Relaxed structures: P-421m BaTe3(001) on P4mm BaTiO3(100)

1 cell of BaTe3(001) on 4 of BaTiO3(100), with [100] along [010]; the film is strained by +1.3% and −0.2% in the plane and −0.1% along its normal. The learned potential PET-MAD placed the film on the substrate, for up to three pairs of terminations. DFT then relaxed up to 6 Å on each side of the interface, with the rest of the substrate held and the rest of the film rigid, and the same atoms of each slab alone.

The interface (30 Ba, 60 O, 30 Te and 20 Ti atoms), relaxed in r2SCAN+rVV10:
140
Lattice="7.9523 0 0 0 8.0758 0 0 0 56" pbc="T T F"
O 0.096 1.929 6.596
O 4.073 1.929 6.596
O 2.035 3.887 6.618
O 6.011 3.887 6.618
O 0.096 5.967 6.596
O 4.073 5.967 6.596
O 2.035 7.925 6.618
O 6.011 7.925 6.618
Ti 1.912 2.096 6.729
Ti 5.888 2.096 6.729
Ti 1.912 6.134 6.729
Ti 5.888 6.134 6.729
Ba 3.957 0.009 8.529
Ba 7.934 0.009 8.529
Ba 3.957 4.047 8.529
Ba 7.934 4.047 8.529
O 2.011 1.966 8.609
O 5.987 1.966 8.609
O 2.011 6.004 8.609
O 5.987 6.004 8.609
O 0.048 1.962 10.596
O 4.024 1.962 10.596
Ti 1.919 2.101 10.614
Ti 5.895 2.101 10.614
O 2.007 3.935 10.599
O 5.984 3.935 10.599
O 0.048 6 10.596
O 4.024 6 10.596
Ti 1.919 6.139 10.614
Ti 5.895 6.139 10.614
O 2.007 7.973 10.599
O 5.984 7.973 10.599
Ba 0 0.013 12.582
Ba 3.976 0.013 12.582
O 1.988 1.974 12.582
O 5.964 1.974 12.582
Ba 0 4.051 12.582
Ba 3.976 4.051 12.582
O 1.988 6.012 12.582
O 5.964 6.012 12.582
O 0 1.974 14.57
O 3.976 1.974 14.57
Ti 1.988 2.087 14.57
Ti 5.964 2.087 14.57
O 1.988 3.953 14.57
O 5.964 3.953 14.57
O 0 6.012 14.57
O 3.976 6.012 14.57
Ti 1.988 6.125 14.57
Ti 5.964 6.125 14.57
O 1.988 7.991 14.57
O 5.964 7.991 14.57
Ba 0 0.013 16.558
Ba 3.976 0.013 16.558
O 1.988 1.974 16.558
O 5.964 1.974 16.558
Ba 0 4.051 16.558
Ba 3.976 4.051 16.558
O 1.988 6.012 16.558
O 5.964 6.012 16.558
O 0 1.974 18.546
O 3.976 1.974 18.546
Ti 1.988 2.087 18.546
Ti 5.964 2.087 18.546
O 1.988 3.953 18.546
O 5.964 3.953 18.546
O 0 6.012 18.546
O 3.976 6.012 18.546
Ti 1.988 6.125 18.546
Ti 5.964 6.125 18.546
O 1.988 7.991 18.546
O 5.964 7.991 18.546
Ba 3.975 0.01 20.515
Ba 7.95 0.01 20.519
O 1.983 1.978 20.503
O 5.965 1.975 20.514
Ba 0 4.048 20.522
Ba 3.975 4.048 20.519
O 1.991 6.011 20.51
O 5.973 6.007 20.502
O 3.971 1.982 22.529
O 3.987 6.022 22.527
O 1.99 8.013 22.534
O 5.965 8.008 22.538
O 7.944 1.981 22.553
Ti 1.993 2.071 22.58
Ti 5.964 2.069 22.563
O 1.993 3.976 22.559
O 5.96 3.965 22.559
O 0.014 6.026 22.55
Ti 1.974 6.114 22.562
Ti 5.946 6.112 22.579
Ba 3.969 0.013 24.434
Ba 7.948 0.017 24.451
O 5.921 1.931 24.453
O 2.001 1.957 24.45
Ba 0.001 4.057 24.453
Ba 3.975 4.053 24.453
O 5.955 6.024 24.451
O 2.035 6.053 24.45
Te 6.455 2.469 27.391
Te 1.516 5.554 27.418
Te 0.006 4 29.23
Ba 3.988 4.003 29.556
Ba 0.022 8.067 29.567
Te 3.984 8.061 30.254
Te 5.637 6.38 31.748
Te 2.339 1.654 31.777
Te 6.342 2.364 31.874
Te 1.632 5.659 31.87
Te 0.021 4.006 33.471
Ba 3.997 4.008 34.05
Ba 0.017 8.048 34.058
Te 3.984 8.05 34.631
Te 5.592 6.397 36.242
Te 2.394 1.629 36.251
Te 6.338 2.382 36.284
Te 1.65 5.635 36.283
Te 0.021 4.006 37.894
Ba 3.997 4.008 38.473
Ba 0.017 8.048 38.481
Te 3.984 8.05 39.053
Te 2.394 1.629 40.674
Te 6.338 2.382 40.707
Te 1.65 5.635 40.706
Te 5.592 6.397 40.664
Te 0.021 4.006 42.317
Ba 3.997 4.008 42.895
Ba 0.017 8.048 42.904
Te 3.984 8.05 43.476
Te 2.35 1.643 45.065
Te 6.302 2.317 45.106
Te 1.681 5.701 45.087
Te 5.636 6.387 45.056
Te 0.022 4.008 46.575
Ba 3.99 4.014 47.348
Ba 0.011 8.056 47.37
Te 3.984 8.038 47.79
Te 2.432 1.589 49.434
Te 5.565 6.425 49.43

The strained slab of P-421m BaTe3(001) alone (10 Ba and 30 Te atoms), relaxed in r2SCAN+rVV10:
40
Lattice="7.9523 0 0 0 8.0758 0 0 0 35.84" pbc="T T F"
Te 6.383 2.373 6.954
Te 1.6 5.629 6.956
Te 0.016 3.999 8.555
Ba 4 4.009 8.97
Ba 0.027 8.05 8.988
Te 4.002 8.045 9.728
Te 2.364 1.629 11.228
Te 5.637 6.379 11.225
Te 6.36 2.358 11.33
Te 1.638 5.643 11.326
Te 0.028 3.997 12.915
Ba 4.004 3.999 13.494
Ba 0.024 8.039 13.503
Te 3.991 8.041 14.075
Te 2.401 1.621 15.695
Te 6.345 2.373 15.729
Te 1.657 5.626 15.727
Te 5.599 6.388 15.686
Te 0.028 3.997 17.338
Ba 4.004 3.999 17.917
Ba 0.024 8.039 17.926
Te 3.991 8.041 18.498
Te 2.401 1.621 20.118
Te 5.599 6.388 20.109
Te 6.345 2.373 20.152
Te 1.657 5.626 20.15
Te 0.028 3.997 21.761
Ba 4.004 3.999 22.34
Ba 0.024 8.039 22.349
Te 3.991 8.041 22.921
Te 2.357 1.634 24.509
Te 1.688 5.693 24.531
Te 5.643 6.379 24.5
Te 6.309 2.309 24.551
Te 0.029 4 26.019
Ba 3.997 4.005 26.792
Ba 0.018 8.047 26.814
Te 3.992 8.029 27.234
Te 2.439 1.58 28.879
Te 5.572 6.416 28.875

The interface (30 Ba, 60 O, 30 Te and 20 Ti atoms), relaxed in r2SCAN+rVV10:
140
Lattice="7.9523 0 0 0 8.0758 0 0 0 56" pbc="T T F"
Ba 0.01 0.02 6.826
Ba 3.986 0.02 6.826
O 1.981 1.968 6.781
O 5.957 1.968 6.781
Ba 0.01 4.058 6.826
Ba 3.986 4.058 6.826
O 1.981 6.006 6.781
O 5.957 6.006 6.781
O 3.968 1.98 8.691
O 7.944 1.98 8.691
Ti 2.004 2.074 8.674
Ti 5.98 2.074 8.674
O 1.986 3.969 8.684
O 5.962 3.969 8.684
O 3.968 6.018 8.691
O 7.944 6.018 8.691
Ti 2.004 6.112 8.674
Ti 5.98 6.112 8.674
O 1.986 8.007 8.684
O 5.962 8.007 8.684
Ba 0.004 0.014 10.731
Ba 3.98 0.014 10.731
O 1.986 1.972 10.721
O 5.962 1.972 10.721
Ba 0.004 4.052 10.731
Ba 3.98 4.052 10.731
O 1.986 6.01 10.721
O 5.962 6.01 10.721
O 0 1.974 12.691
O 3.976 1.974 12.691
Ti 1.988 2.087 12.691
Ti 5.964 2.087 12.691
O 1.988 3.953 12.691
O 5.964 3.953 12.691
O 0 6.012 12.691
O 3.976 6.012 12.691
Ti 1.988 6.125 12.691
Ti 5.964 6.125 12.691
O 1.988 7.991 12.691
O 5.964 7.991 12.691
Ba 0 0.013 14.68
Ba 3.976 0.013 14.68
O 1.988 1.974 14.68
O 5.964 1.974 14.68
Ba 0 4.051 14.68
Ba 3.976 4.051 14.68
O 1.988 6.012 14.68
O 5.964 6.012 14.68
O 0 1.974 16.668
O 3.976 1.974 16.668
Ti 1.988 2.087 16.668
Ti 5.964 2.087 16.668
O 1.988 3.953 16.668
O 5.964 3.953 16.668
O 0 6.012 16.668
O 3.976 6.012 16.668
Ti 1.988 6.125 16.668
Ti 5.964 6.125 16.668
O 1.988 7.991 16.668
O 5.964 7.991 16.668
Ba 0 0.013 18.656
Ba 3.976 0.013 18.656
O 1.988 1.974 18.656
O 5.964 1.974 18.656
Ba 0 4.051 18.656
Ba 3.976 4.051 18.656
O 1.988 6.012 18.656
O 5.964 6.012 18.656
O 0.042 1.97 20.646
O 4.019 1.97 20.633
Ti 1.928 2.098 20.617
Ti 5.898 2.103 20.639
O 2.002 3.94 20.644
O 5.977 3.946 20.64
O 0.036 6.01 20.642
O 4.016 6.01 20.641
Ti 1.926 6.142 20.637
Ti 5.903 6.14 20.614
O 2.002 7.979 20.633
O 5.976 7.979 20.64
O 2.042 1.937 22.607
O 5.971 1.972 22.641
O 2.007 6.02 22.64
O 5.974 6.017 22.635
Ba 3.964 0.005 22.721
Ba 7.923 0.013 22.704
Ba 7.933 4.049 22.699
Ba 3.954 4.059 22.702
Ti 1.921 2.09 24.467
O 2.023 3.877 24.54
Ti 1.885 6.143 24.55
Ti 5.889 6.135 24.499
O 0.107 1.947 24.553
Ti 5.882 2.131 24.551
O 6 3.925 24.622
O 0.057 5.977 24.633
O 6.006 7.929 24.645
O 4.06 1.945 24.669
O 4.062 5.974 24.66
O 2.018 7.937 24.654
Te 2.158 5.341 27.45
Te 6.636 1.812 27.463
Te 0.325 3.675 28.781
Ba 4.397 3.619 29.409
Ba 0.422 7.634 29.415
Te 4.365 7.678 30.121
Te 2.718 1.27 31.615
Te 5.999 6.016 31.637
Te 6.731 1.994 31.733
Te 2.004 5.272 31.73
Te 0.385 3.641 33.321
Ba 4.361 3.643 33.9
Ba 0.381 7.683 33.908
Te 4.348 7.685 34.48
Te 2.758 1.264 36.101
Te 6.702 2.017 36.134
Te 2.014 5.27 36.133
Te 5.956 6.032 36.091
Te 0.385 3.641 37.744
Ba 4.361 3.643 38.322
Ba 0.381 7.683 38.331
Te 4.348 7.685 38.903
Te 2.758 1.264 40.523
Te 5.956 6.032 40.514
Te 6.702 2.017 40.557
Te 2.014 5.27 40.556
Te 0.385 3.641 42.166
Ba 4.361 3.643 42.745
Ba 0.381 7.683 42.754
Te 4.348 7.685 43.326
Te 2.714 1.278 44.914
Te 2.045 5.336 44.937
Te 5.999 6.022 44.905
Te 6.666 1.952 44.956
Te 0.386 3.644 46.425
Ba 4.354 3.649 47.197
Ba 0.375 7.691 47.22
Te 4.348 7.673 47.639
Te 2.796 1.224 49.284
Te 5.928 6.06 49.28
